Relaxed structures: Na5HCl4

In Na5HCl4, every Na atom was replaced by Li or Ag. Each began in the structure of Na5HCl4, and the atoms and the lattice relaxed within its symmetry.

Na5HCl4 (I4/mmm), relaxed in PBEsol (VASP):
{"group": "I4/mmm", "cell": {"a": 3.913, "c": 27.312}, "sites": [["Cl", "4e", 0, 0, 0.0972], ["Cl", "4e", 0, 0, 0.3024], ["H", "2b", 0, 0, 0.5], ["Na", "2a", 0, 0, 0], ["Na", "4e", 0, 0, 0.1996], ["Na", "4e", 0, 0, 0.4083]]}

Na5HCl4 (I4/mmm), relaxed in r2SCAN (VASP):
{"group": "I4/mmm", "cell": {"a": 3.906, "c": 27.275}, "sites": [["Cl", "4e", 0, 0, 0.0973], ["Cl", "4e", 0, 0, 0.3023], ["H", "2b", 0, 0, 0.5], ["Na", "2a", 0, 0, 0], ["Na", "4e", 0, 0, 0.1999], ["Na", "4e", 0, 0, 0.4083]]}

Li5HCl4 (I4/mmm), unstable to distortion according to a learned potential, relaxed in r2SCAN (VASP):
{"group": "I4/mmm", "cell": {"a": 3.528, "c": 24.692}, "sites": [["Cl", "4e", 0, 0, 0.0933], ["Cl", "4e", 0, 0, 0.3028], ["H", "2b", 0, 0, 0.5], ["Li", "2a", 0, 0, 0], ["Li", "4e", 0, 0, 0.1997], ["Li", "4e", 0, 0, 0.4158]]}

Ag5HCl4 (I4/mmm), unstable to distortion according to a learned potential, relaxed in r2SCAN (VASP):
{"group": "I4/mmm", "cell": {"a": 3.786, "c": 27.179}, "sites": [["Ag", "2a", 0, 0, 0], ["Ag", "4e", 0, 0, 0.2035], ["Ag", "4e", 0, 0, 0.4355], ["Cl", "4e", 0, 0, 0.0971], ["Cl", "4e", 0, 0, 0.3066], ["H", "2b", 0, 0, 0.5]]}

Ag5HCl4 (I4/mmm), held on the lattice of Na5HCl4, relaxed in PBEsol (VASP):
{"group": "I4/mmm", "cell": {"a": 3.913, "c": 27.31}, "sites": [["Ag", "2a", 0, 0, 0], ["Ag", "4e", 0, 0, 0.202], ["Ag", "4e", 0, 0, 0.4366], ["Cl", "4e", 0, 0, 0.0943], ["Cl", "4e", 0, 0, 0.3023], ["H", "2b", 0, 0, 0.5]]}

Ag5HCl4 (I4/mmm), held on the lattice of Na5HCl4, relaxed in r2SCAN (VASP):
{"group": "I4/mmm", "cell": {"a": 3.907, "c": 27.28}, "sites": [["Ag", "2a", 0, 0, 0], ["Ag", "4e", 0, 0, 0.2024], ["Ag", "4e", 0, 0, 0.4356], ["Cl", "4e", 0, 0, 0.0952], ["Cl", "4e", 0, 0, 0.305], ["H", "2b", 0, 0, 0.5]]}
